Relaxed surfaces of GeSb4Te4 (P-3m1)

Miller indices refer to the conventional cell with roughly a = 4.3 Å, c = 17.4 Å. A slab's termination, or an adsorbate's site, needn't be the most stable one. Unless it was free, the lattice is the bulk crystal's, which may come from another functional.

A (0001) slab (1 Ge, 4 Sb and 4 Te atoms), relaxed in r2SCAN+D4 with the first 3 atoms held:
9
Lattice="4.2768 0 0 -2.1384 3.7038 0 0 0 29.238" pbc="T T F"
Ge 0 0 12.501
Te 2.138 1.235 14.169
Sb 0 2.469 16.162
Te 0 0 7.138
Sb 2.138 1.235 8.821
Te 0 2.469 10.827
Te 0 0 17.861
Sb 2.138 1.235 20.586
Sb 0 2.469 22.127

A (10-15) slab (5 Ge, 20 Sb and 20 Te atoms), relaxed in r2SCAN+D4 with the first 20 atoms held:
45
Lattice="4.2768 0 0 2.1384 25.5868 0 0 0 28.514" pbc="T T F"
Te 2.138 14.227 11.375
Sb 4.277 16.496 11.966
Te 4.277 3.122 12.252
Te 2.138 18.563 12.345
Sb 2.138 5.189 12.63
Te 4.277 7.458 13.221
Sb 4.277 21.318 13.446
Ge 2.138 9.502 13.576
Sb 2.138 23.273 13.707
Te 4.277 11.546 13.931
Sb 2.138 13.815 14.522
Te 2.138 0.441 14.807
Te 4.277 15.882 14.901
Sb 4.277 2.508 15.186
Te 2.138 4.777 15.777
Sb 2.138 18.637 16.001
Ge 4.277 6.821 16.132
Sb 4.277 20.592 16.262
Te 2.138 8.866 16.487
Sb 4.277 11.135 17.078
Te 4.277 8.401 7.225
Sb 2.138 10.547 7.663
Te 4.277 12.707 8.108
Ge 2.138 15.035 8.719
Te 4.277 16.879 8.931
Sb 2.138 19.483 9.603
Te 2.138 5.668 9.72
Te 4.277 21.399 9.749
Sb 4.277 7.718 9.98
Te 2.138 10.075 10.567
Ge 4.277 12.162 10.804
Sb 2.138 24.215 11.031
Sb 2.138 0.468 11.459
Te 2.138 23.246 17.421
Te 2.138 13.246 17.592
Sb 4.277 25.144 17.647
Te 4.277 2.069 18.235
Ge 2.138 3.94 18.425
Sb 4.277 16.117 18.381
Sb 2.138 18.022 18.795
Te 4.277 6.212 18.935
Sb 2.138 8.292 19.402
Te 4.277 10.421 19.867
Sb 2.138 13.199 20.622
Sb 4.277 15.074 21.035

A (31-42) slab (10 Ge, 40 Sb and 40 Te atoms), relaxed in r2SCAN+D4 with the first 34 atoms held:
90
Lattice="15.4203 0 0 -7.1171 17.7748 0 0 0 24.4384" pbc="T T F"
Te 10.083 4.732 10.288
Sb 1.186 8.978 10.437
Sb 7.71 13.387 10.606
Ge -1.186 17.062 10.689
Sb 12.455 2.963 10.772
Sb 3.559 7.372 10.94
Te 10.083 11.618 11.089
Te 14.827 0.904 11.222
Te 1.186 15.327 11.176
Te 5.931 4.613 11.308
Sb -2.965 8.86 11.458
Sb 3.559 13.268 11.626
Ge -5.338 16.944 11.709
Sb 8.303 2.845 11.792
Sb -0.593 7.253 11.96
Te 5.931 11.5 12.11
Te 10.676 0.785 12.242
Te -2.965 15.208 12.197
Te 1.779 4.494 12.329
Sb 8.303 8.741 12.478
Sb -0.593 13.149 12.646
Ge 5.931 16.825 12.729
Sb 4.152 2.726 12.812
Sb 10.676 7.134 12.981
Te 1.779 11.381 13.13
Te 8.303 15.09 13.217
Te 6.524 0.667 13.262
Te 13.048 4.375 13.349
Sb 4.152 8.622 13.499
Sb -4.745 13.03 13.667
Ge 1.779 16.706 13.75
Sb 0 2.607 13.833
Sb 6.524 7.015 14.001
Te -2.372 11.262 14.15
Te 6.953 5.101 7.211
Te 0.461 1.506 7.251
Sb -1.759 9.563 7.642
Sb 9.148 3.499 7.828
Sb 4.711 13.717 7.783
Ge -4.508 17.649 7.841
Te 7.096 12.317 7.942
Te 2.958 5.071 8.053
Sb 0.284 7.636 8.057
Te -1.764 15.74 8.304
Te 11.927 1.413 8.351
Sb 5.193 3.464 8.745
Sb 0.481 13.771 8.697
Ge 7.103 17.661 8.707
Sb 9.499 9.826 8.783
Sb 11.682 7.949 8.869
Te -1.158 5.228 9.016
Te 7.821 1.317 9.135
Te 2.93 11.901 9.112
Sb -3.546 13.731 9.277
Te -5.833 15.663 9.267
Sb 1.07 3.444 9.397
Ge 3.101 17.426 9.683
Sb 7.716 7.826 9.84
Sb 5.329 9.405 9.775
Te -1.173 11.761 9.903
Te 5.27 15.324 10.1
Te 3.529 1.043 10.172
Te 2.44 0.67 14.338
Te 4.181 14.951 14.267
Te 8.883 4.233 14.535
Sb -0.006 8.167 14.599
Sb 2.381 6.589 14.664
Ge -2.508 16.343 14.755
Sb 6.641 12.55 15.042
Te 13.543 0.33 15.171
Sb 11.256 2.262 15.162
Te 4.78 4.093 15.326
Te -0.111 14.677 15.303
Te 8.868 10.766 15.423
Sb 11.449 8.045 15.57
Sb 7.229 2.223 15.741
Sb -1.789 6.167 15.655
Sb 2.517 12.53 15.693
Ge 8.91 16.107 15.732
Te 9.475 0.254 16.135
Te -4.216 14.58 16.088
Sb 7.426 8.358 16.382
Te 4.752 10.923 16.385
Te 0.614 3.677 16.496
Sb -1.438 12.494 16.611
Ge 5.102 16.12 16.597
Sb 3 2.277 16.656
Sb 9.469 6.431 16.796
Te 0.757 10.893 17.228
Te 7.249 14.487 17.188

A (10-12) slab (6 Ge, 24 Sb and 24 Te atoms), relaxed in r2SCAN+D4 with the first 20 atoms held:
54
Lattice="8.5537 0 0 0 19.1467 0 0 0 24.5262" pbc="T T F"
Ge 2.138 17.714 10.555
Ge 6.415 17.714 10.555
Te 0 15.699 11.049
Te 4.277 15.699 11.049
Sb 2.138 13.383 11.416
Sb 6.415 13.383 11.416
Te 0 11.337 11.897
Te 4.277 11.337 11.897
Sb 2.138 8.372 11.991
Sb 6.415 8.372 11.991
Sb 0 6.476 12.535
Sb 4.277 6.476 12.535
Te 2.138 3.511 12.63
Te 6.415 3.511 12.63
Sb 0 1.465 13.11
Sb 4.277 1.465 13.11
Te 2.138 18.296 13.477
Te 6.415 18.296 13.477
Ge 0 16.281 13.971
Ge 4.277 16.281 13.971
Ge 0.011 19.068 7.497
Te 2.094 17.361 7.75
Te 6.445 17.332 7.756
Sb 8.519 15.189 8.108
Sb 4.298 14.816 8.217
Te 6.434 12.977 8.279
Te 2.109 12.939 8.496
Sb 8.541 10.202 8.947
Sb 4.289 10.234 8.953
Te 0 5.027 9.207
Te 4.276 5.033 9.207
Sb 2.146 8.335 9.159
Sb 6.406 8.307 9.161
Sb 2.138 3.172 9.592
Sb 6.415 3.162 9.584
Te 8.54 0.603 10.169
Te 4.282 0.598 10.308
Te 6.41 14.249 14.218
Te 2.152 14.245 14.358
Sb 0 11.675 14.934
Sb 4.277 11.686 14.942
Te 2.139 9.821 15.319
Te 6.416 9.814 15.319
Sb 4.286 6.541 15.365
Sb 8.546 6.513 15.367
Sb 2.151 4.645 15.579
Sb 6.403 4.614 15.573
Te 0.029 1.909 16.031
Te 4.258 1.871 16.247
Sb 6.395 0.032 16.309
Sb 2.173 18.805 16.418
Te 0.044 16.634 16.777
Te 4.247 16.662 16.77
Ge 2.127 14.926 17.029

A (10-15) slab (5 Ge, 20 Sb and 20 Te atoms), relaxed in r2SCAN+D4 with the first 15 atoms held:
45
Lattice="4.2768 0 0 2.1384 25.5868 0 0 0 27.1523" pbc="T T F"
Te 2.138 14.227 11.375
Sb 4.277 16.496 11.966
Te 4.277 3.122 12.252
Te 2.138 18.563 12.345
Sb 2.138 5.189 12.63
Te 4.277 7.458 13.221
Sb 4.277 21.318 13.446
Ge 2.138 9.502 13.576
Sb 2.138 23.273 13.707
Te 4.277 11.546 13.931
Sb 2.138 13.815 14.522
Te 2.138 0.441 14.807
Te 4.277 15.882 14.901
Sb 4.277 2.508 15.186
Te 2.138 4.777 15.777
Te 4.277 8.432 7.255
Sb 2.138 10.538 7.685
Te 4.277 12.744 8.075
Sb 2.138 1.231 8.644
Ge 2.138 15.032 8.713
Te 4.277 16.895 8.908
Sb 4.277 3.1 9.005
Sb 2.138 19.435 9.561
Te 2.138 5.768 9.718
Te 4.277 21.358 9.703
Sb 4.277 7.797 10.064
Te 2.138 10.119 10.602
Ge 4.277 12.208 10.765
Sb 2.138 23.96 10.933
Sb 2.138 0.277 11.338
Sb 2.138 18.727 15.815
Sb 4.277 20.631 16.219
Ge 4.277 6.796 16.387
Te 2.138 8.885 16.551
Sb 4.277 11.207 17.088
Te 2.138 13.236 17.434
Te 2.138 23.233 17.45
Sb 4.277 25.156 17.591
Sb 4.277 15.904 18.147
Te 4.277 2.109 18.244
Ge 2.138 3.972 18.44
Sb 2.138 17.773 18.508
Te 4.277 6.26 19.077
Sb 2.138 8.466 19.467
Te 4.277 10.572 19.897

A (10-13) slab (4 Ge, 16 Sb and 16 Te atoms), relaxed in r2SCAN+D4 with the first 9 atoms held:
36
Lattice="4.2768 0 0 2.1384 20.8612 0 0 0 26.7918" pbc="T T F"
Te 4.277 19.48 13.243
Sb 2.138 3.519 13.409
Te 4.277 15.039 13.366
Sb 2.138 17.383 13.382
Ge 2.138 12.97 13.522
Sb 4.277 1.56 13.635
Sb 2.138 8.556 13.662
Te 4.277 10.901 13.679
Te 4.277 6.46 13.801
Te 4.277 15.066 7.146
Te 4.277 10.589 7.409
Ge 2.138 16.825 7.433
Sb 2.138 7.564 7.535
Sb 4.277 5.612 7.577
Sb 2.138 12.544 7.567
Te 4.277 0.583 9.773
Sb 4.277 19.595 10.141
Te 2.138 16.949 10.181
Te 2.138 8.308 10.349
Sb 4.277 5.353 10.417
Sb 2.138 3.408 10.527
Te 2.138 12.731 10.498
Ge 4.277 15.084 10.485
Sb 4.277 10.478 10.555
Te 2.138 17.435 16.284
Sb 4.277 1.232 16.43
Sb 4.277 20.178 16.4
Te 2.138 8.845 16.544
Te 2.138 12.998 16.48
Sb 4.277 15.311 16.623
Sb 4.277 6.145 16.688
Ge 4.277 10.788 16.685
Te 2.138 4.24 16.949
Te 4.277 10.901 19.39
Te 4.277 15.319 19.396
Sb 2.138 13.028 19.468

A (10-13) slab (4 Ge, 16 Sb and 16 Te atoms), relaxed in r2SCAN+D4 with the first 18 atoms held:
36
Lattice="4.2768 0 0 2.1384 20.8612 0 0 0 24.2423" pbc="T T F"
Te 2.138 2.565 10.275
Sb 4.277 0.468 10.414
Sb 2.138 7.464 10.441
Te 4.277 18.984 10.397
Ge 2.138 16.916 10.554
Sb 4.277 5.505 10.667
Sb 2.138 12.502 10.694
Te 4.277 14.847 10.711
Te 4.277 10.405 10.833
Te 4.277 0.592 13.409
Te 2.138 17.011 13.532
Sb 4.277 19.356 13.549
Sb 4.277 5.492 13.576
Ge 4.277 14.943 13.689
Sb 2.138 3.533 13.801
Sb 4.277 10.529 13.828
Te 2.138 12.874 13.845
Te 2.138 8.432 13.968
Te 4.277 4.695 7.13
Te 4.277 0.14 7.36
Sb 2.138 2.785 7.379
Sb 2.138 7.786 7.626
Sb 4.277 9.697 7.574
Ge 4.277 19.148 7.608
Sb 4.277 14.675 7.735
Te 2.138 16.824 7.726
Te 2.138 12.5 7.816
Te 4.277 19.358 16.426
Te 4.277 15.035 16.516
Sb 2.138 17.184 16.507
Sb 2.138 3.211 16.616
Ge 2.138 12.71 16.634
Sb 4.277 1.3 16.669
Sb 2.138 8.212 16.864
Te 4.277 10.857 16.883
Te 4.277 6.302 17.112

A (21-32) slab (8 Ge, 32 Sb and 32 Te atoms), relaxed in r2SCAN+D4 with the first 27 atoms held:
72
Lattice="11.3154 0 0 -3.233 17.8763 0 0 0 25.3028" pbc="T T F"
Ge 3.233 16.999 10.707
Te 5.658 15.279 10.906
Sb 8.082 13.238 11.055
Te -0.808 11.485 11.25
Sb 1.616 8.747 11.288
Te 6.466 4.418 11.546
Sb 4.041 7.156 11.508
Sb 8.891 2.665 11.741
Te 0 0.624 11.89
Ge -0.808 16.78 12.089
Te 1.616 15.06 12.289
Sb 4.041 13.018 12.438
Te 6.466 11.266 12.632
Sb 8.891 8.528 12.671
Te 2.425 4.199 12.929
Sb 0 6.936 12.891
Sb 4.849 2.446 13.124
Te 7.274 0.404 13.272
Ge 6.466 16.561 13.472
Te -2.425 14.841 13.672
Sb 0 12.799 13.82
Te 2.425 11.046 14.015
Sb 4.849 8.309 14.053
Te 9.699 3.98 14.312
Sb 7.274 6.717 14.273
Sb 0.808 2.227 14.506
Te 3.233 0.185 14.655
Te 7.233 5.136 7.366
Sb 2.506 9.681 7.48
Sb 4.661 7.855 7.571
Sb 9.464 3.411 7.739
Te 0.871 1.385 7.823
Te 2.436 15.79 8.244
Ge 0.049 17.371 8.211
Te 7.382 12.128 8.507
Te 3.25 5.28 8.58
Sb 4.99 13.585 8.551
Sb 0.675 7.875 8.735
Sb -1.655 9.489 8.687
Sb 5.509 3.571 8.915
Te 8.132 1.22 8.964
Ge 7.367 17.611 9.339
Sb 0.91 13.782 9.644
Te -1.518 15.58 9.599
Te 3.226 11.613 9.765
Sb 1.69 2.985 10.025
Sb 8.156 7.526 10.046
Sb 5.675 9.011 9.971
Te -0.816 4.622 10.141
Te 4.045 0.832 10.5
Ge 2.577 16.502 14.931
Te 4.871 14.529 14.99
Sb 3.242 6.156 15.224
Sb 0.938 7.838 15.421
Te -1.576 10.611 15.379
Sb 7.248 12.432 15.366
Te 5.655 3.579 15.742
Te 7.19 17.729 15.96
Sb 8.053 1.739 16.086
Ge -1.707 15.683 16.273
Sb 8.371 7.856 16.642
Sb 3.338 12.026 16.608
Sb -0.842 6.001 16.667
Te 0.658 14.134 16.704
Te 5.709 10.523 16.865
Sb 3.889 1.751 17.041
Te 1.499 3.287 17.048
Ge 5.793 15.809 17.284
Te 3.267 17.536 17.344
Te 7.997 14.07 17.743
Sb -0.552 11.859 17.839
Te 1.765 10.289 18.176

A (10-16) slab (5 Ge, 20 Sb and 20 Te atoms), relaxed in r2SCAN+D4 with the first 19 atoms held:
45
Lattice="4.2768 0 0 0 28.3829 0 0 0 27.2834" pbc="T T F"
Ge 0 10.983 11.338
Te 0 1.848 11.748
Te 2.138 12.987 11.875
Sb 2.138 3.872 12.311
Sb 2.138 22.763 12.272
Sb 0 15.193 12.668
Sb 0 24.686 12.708
Te 0 6.079 13.104
Te 2.138 17.218 13.231
Ge 2.138 8.083 13.642
Te 2.138 27.331 14.052
Te 0 10.087 14.179
Sb 0 0.972 14.615
Sb 0 19.863 14.576
Sb 2.138 12.293 14.972
Sb 2.138 21.786 15.012
Te 2.138 3.179 15.408
Te 0 14.318 15.535
Ge 0 5.183 15.946
Te 0 7.6 7.259
Sb 2.138 9.724 7.942
Te 0 11.774 8.573
Ge 2.138 14.017 9.285
Te 2.138 4.629 9.464
Te 0 15.856 9.651
Sb 0 6.65 9.912
Sb 0 25.903 10.143
Sb 2.138 18.332 10.541
Te 2.138 8.936 10.776
Sb 2.138 27.679 10.785
Te 0 20.232 10.876
Te 0 24.354 16.357
Te 2.138 7.2 16.506
Sb 2.138 17.097 16.723
Sb 2.138 26.213 16.81
Sb 0 9.46 17.348
Sb 0 18.955 17.295
Te 0 0.276 17.612
Te 2.138 11.46 17.835
Ge 2.138 2.141 17.977
Te 0 4.359 18.712
Sb 0 14.061 18.78
Sb 2.138 6.422 19.338
Sb 2.138 15.887 19.316
Te 0 8.538 20.017

A (10-16) slab (10 Ge, 40 Sb and 40 Te atoms), relaxed in r2SCAN+D4:
90
Lattice="8.5537 0 0 0 28.3829 0 0 0 25.8" pbc="T T F"
Te 4.283 19.435 7.483
Te 8.534 19.444 7.502
Ge 8.542 0.21 7.587
Te 2.085 1.898 7.921
Te 6.434 1.881 7.917
Sb 6.381 21.357 8.044
Sb 2.109 21.563 8.212
Sb 2.138 11.741 8.356
Sb 6.407 11.713 8.401
Sb 8.535 4.401 8.453
Sb 4.266 4.642 8.578
Te 2.096 6.427 8.818
Te 6.431 6.435 8.825
Sb 4.281 13.598 8.904
Sb 8.541 13.592 8.903
Te 0.011 23.592 9.028
Te 4.258 23.613 8.999
Te 2.131 16.459 9.542
Te 6.418 16.419 9.56
Ge 2.082 25.416 9.766
Ge 6.379 25.745 9.849
Sb 4.247 18.347 10.14
Sb 0.022 18.373 10.161
Te 8.545 27.631 10.241
Te 4.276 27.629 10.338
Sb 4.279 8.794 10.467
Sb 8.542 8.805 10.466
Sb 6.377 1.459 10.747
Sb 2.107 1.597 10.763
Sb 2.137 10.662 10.996
Te 2.138 20.661 11.006
Te 6.404 20.686 11
Sb 6.406 10.663 11.065
Te 8.526 3.577 11.227
Te 4.278 3.549 11.266
Ge 8.495 22.479 11.627
Ge 4.329 22.654 11.611
Te 4.281 13.362 11.838
Te 8.55 13.367 11.827
Sb 6.411 15.342 12.405
Te 2.124 24.709 12.428
Te 6.426 24.724 12.391
Sb 2.148 6.006 12.615
Sb 6.406 6.023 12.628
Sb 2.171 15.465 12.613
Sb 0.009 7.859 13.172
Sb 4.267 7.876 13.185
Sb 4.244 26.801 13.187
Te 8.543 17.541 13.409
Te 4.291 17.556 13.372
Sb 0.004 26.923 13.394
Te 2.134 0.521 13.962
Te 6.419 0.515 13.973
Ge 2.086 19.612 14.189
Ge 6.474 19.787 14.173
Te 2.137 10.334 14.534
Te 6.443 10.306 14.573
Sb 0.009 3.219 14.735
Sb 4.278 3.221 14.804
Te 0.011 21.58 14.8
Te 4.277 21.605 14.794
Sb 4.308 12.286 15.037
Sb 0.038 12.424 15.053
Sb 2.137 5.089 15.333
Sb 6.427 5.078 15.334
Te 2.139 14.637 15.461
Te 6.424 14.634 15.558
Sb 6.393 23.893 15.638
Sb 2.169 23.919 15.66
Ge 0.037 16.521 15.951
Ge 4.334 16.85 16.034
Te 8.551 25.847 16.24
Te 4.284 25.806 16.258
Te 2.157 18.653 16.801
Te 6.405 18.674 16.772
Sb 2.134 0.285 16.896
Sb 6.428 0.291 16.897
Te 8.538 7.448 16.975
Te 4.319 7.456 16.982
Sb 2.149 9.241 17.222
Sb 6.434 9.482 17.347
Sb 4.277 2.142 17.444
Sb 0.008 2.17 17.399
Sb 4.306 20.703 17.588
Sb 0.034 20.908 17.756
Te 4.33 11.985 17.879
Te 8.535 12.002 17.883
Ge 6.427 13.672 18.213
Te 2.133 22.831 18.317
Te 6.435 22.822 18.297

A (11-23) slab (12 Ge, 48 Sb and 48 Te atoms), relaxed in r2SCAN+D4 with the first 42 atoms held:
108
Lattice="14.8154 0 0 3.7038 18.7851 0 0 0 26.3565" pbc="T T F"
Sb 2.469 1.98 11.16
Sb 9.877 1.98 11.16
Sb 6.173 8.289 11.177
Sb 13.581 8.289 11.177
Te 9.877 15.027 11.35
Te 17.285 15.027 11.35
Te 7.408 3.578 11.74
Te 14.815 3.578 11.74
Ge 7.408 16.594 11.919
Ge 14.815 16.594 11.919
Te 3.704 10.825 12.098
Te 11.112 10.825 12.098
Te 4.938 18.161 12.489
Te 12.346 18.161 12.489
Sb 4.938 6.114 12.662
Sb 12.346 6.114 12.662
Sb 8.642 12.423 12.679
Sb 16.05 12.423 12.679
Sb 6.173 1.25 13.17
Sb 13.581 1.25 13.17
Sb 2.469 7.559 13.187
Sb 9.877 7.559 13.187
Te 6.173 14.297 13.36
Te 13.581 14.297 13.36
Te 3.704 2.848 13.75
Te 11.112 2.848 13.75
Ge 3.704 15.864 13.929
Ge 11.112 15.864 13.929
Te 7.408 10.095 14.108
Te 14.815 10.095 14.108
Te 8.642 17.431 14.499
Te 16.05 17.431 14.499
Sb 1.235 5.384 14.672
Sb 8.642 5.384 14.672
Sb 4.938 11.693 14.689
Sb 12.346 11.693 14.689
Sb 2.469 0.519 15.179
Sb 9.877 0.519 15.179
Sb 6.173 6.829 15.197
Sb 13.581 6.829 15.197
Te 9.877 13.567 15.37
Te 17.285 13.567 15.37
Sb 2.407 3.767 7.413
Sb 9.814 3.767 7.413
Te 9.978 16.47 7.436
Te 17.386 16.47 7.436
Te 7.382 5.122 7.741
Te 14.789 5.122 7.741
Te 3.926 12.37 8.07
Te 11.334 12.37 8.07
Ge 7.719 17.847 8.118
Ge 15.127 17.847 8.118
Te 1.375 1.3 8.316
Te 8.782 1.3 8.316
Sb 9.081 13.962 8.649
Sb 16.489 13.962 8.649
Sb 4.781 7.479 8.792
Sb 12.188 7.479 8.792
Sb 6.294 2.888 9.147
Sb 13.702 2.888 9.147
Sb 2.404 8.904 9.148
Sb 9.811 8.904 9.148
Te 6.296 15.826 9.342
Te 13.703 15.826 9.342
Te 3.76 4.585 9.854
Te 11.167 4.585 9.854
Ge 3.813 17.12 9.892
Ge 11.221 17.12 9.892
Te 7.517 11.522 10.135
Te 14.925 11.522 10.135
Te 4.928 0.116 10.545
Te 12.336 0.116 10.545
Sb 5.08 12.976 10.58
Sb 12.488 12.976 10.58
Sb 8.617 6.866 10.675
Sb 16.024 6.866 10.675
Te 7.489 2.185 15.854
Te 14.896 2.185 15.854
Te 3.724 9.229 15.887
Te 11.132 9.229 15.887
Ge 7.292 15.252 15.948
Ge 14.699 15.252 15.948
Te 4.87 16.597 16.527
Te 12.278 16.597 16.527
Sb 4.96 4.618 16.606
Sb 12.368 4.618 16.606
Sb 8.54 10.852 16.633
Sb 15.948 10.852 16.633
Sb 2.503 6.014 17.16
Sb 9.911 6.014 17.16
Sb 9.518 18.393 17.18
Sb 16.926 18.393 17.18
Te 6.121 12.298 17.613
Te 13.529 12.298 17.613
Te 3.564 1.195 17.754
Te 10.972 1.195 17.754
Ge 3.446 14.562 17.775
Ge 10.854 14.562 17.775
Te 7.402 8.338 18.123
Te 14.81 8.338 18.123
Sb 1.048 3.869 18.344
Sb 8.456 3.869 18.344
Sb 4.992 9.816 18.397
Sb 12.4 9.816 18.397
Te 8.616 15.974 18.456
Te 16.023 15.974 18.456
Sb 6.269 5.584 18.941
Sb 13.677 5.584 18.941

A (10-16) slab (5 Ge, 20 Sb and 20 Te atoms), relaxed in r2SCAN+D4 with the first 24 atoms held:
45
Lattice="4.2768 0 0 0 28.3829 0 0 0 29.0637" pbc="T T F"
Te 0 1.848 11.748
Te 2.138 12.987 11.875
Sb 2.138 3.872 12.311
Sb 2.138 22.763 12.272
Sb 0 15.193 12.668
Sb 0 24.686 12.708
Te 0 6.079 13.104
Te 2.138 17.218 13.231
Ge 2.138 8.083 13.642
Te 2.138 27.331 14.052
Te 0 10.087 14.179
Sb 0 0.972 14.615
Sb 0 19.863 14.576
Sb 2.138 12.293 14.972
Sb 2.138 21.786 15.012
Te 2.138 3.179 15.408
Te 0 14.318 15.535
Ge 0 5.183 15.946
Te 0 24.431 16.356
Te 2.138 7.187 16.483
Sb 2.138 16.963 16.88
Sb 2.138 26.455 16.919
Sb 0 9.393 17.276
Sb 0 18.886 17.316
Te 0 7.545 7.22
Sb 2.138 9.649 7.848
Te 0 11.754 8.481
Ge 2.138 14.021 9.298
Te 2.138 4.61 9.462
Te 0 15.831 9.663
Sb 0 6.636 9.903
Sb 2.138 18.341 10.573
Te 2.138 8.92 10.7
Te 0 20.238 10.884
Ge 0 10.989 11.124
Te 0 0.336 17.693
Ge 2.138 2.235 17.997
Te 2.138 11.441 17.979
Te 0 4.326 18.707
Sb 0 14.219 19.019
Sb 2.138 6.391 19.346
Sb 2.138 16.077 19.602
Te 0 8.436 20.008
Sb 2.138 11.133 21.01
Sb 0 12.963 21.582
